Relaxed crystal structures

Be2GeSiN4 (I-4), relaxed in r2SCAN+rVV10:
{"group": "I-4", "cell": {"a": 4.109, "c": 8.256}, "sites": [["Be", "2a", 0, 0, 0], ["Be", "2c", 0, 0.5, 0.25], ["Ge", "2b", 0, 0, 0.5], ["Si", "2d", 0, 0.5, 0.75], ["N", "8g", 0.2377, 0.2437, 0.8704]]}

Be2GeSiN4 (Pc), relaxed in r2SCAN+rVV10:
{"group": "Pn", "cell": {"a": 5.814, "b": 5.049, "c": 4.75, "beta": 89.94}, "sites": [["Ge", "2a", 0.125, 0.838, 0], ["Si", "2a", 0.8752, 0.6628, 0.5], ["Be", "2a", 0.6249, 0.8262, 0.0002], ["Be", "2a", 0.3744, 0.6633, 0.5004], ["N", "2a", 0.1218, 0.8334, 0.3922], ["N", "2a", 0.867, 0.6645, 0.8681], ["N", "2a", 0.6276, 0.8176, 0.3725], ["N", "2a", 0.3828, 0.6592, 0.8726]]}

Li2Tl2GeTe4 (Ibam), relaxed in HSEsol:
{"group": "Ibam", "cell": {"a": 6.311, "b": 12.043, "c": 14.401}, "sites": [["Ge", "4a", 0, 0, 0.25], ["Li", "8g", 0, 0.2738, 0.25], ["Tl", "8j", 0.7682, 0.1125, 0], ["Te", "16k", 0.2163, 0.1206, 0.1372]]}

Li2Tl2GeTe4 (Fmm2), relaxed in HSEsol:
{"group": "Fmm2", "cell": {"a": 12.015, "b": 11.826, "c": 7.163}, "sites": [["Li", "8d", 0.1184, 0, 0], ["Tl", "8b", 0.25, 0.25, 0.1132], ["Ge", "4a", 0, 0, 0.5876], ["Te", "8c", 0, 0.1706, 0.8138], ["Te", "8d", 0.1695, 0, 0.3668]]}
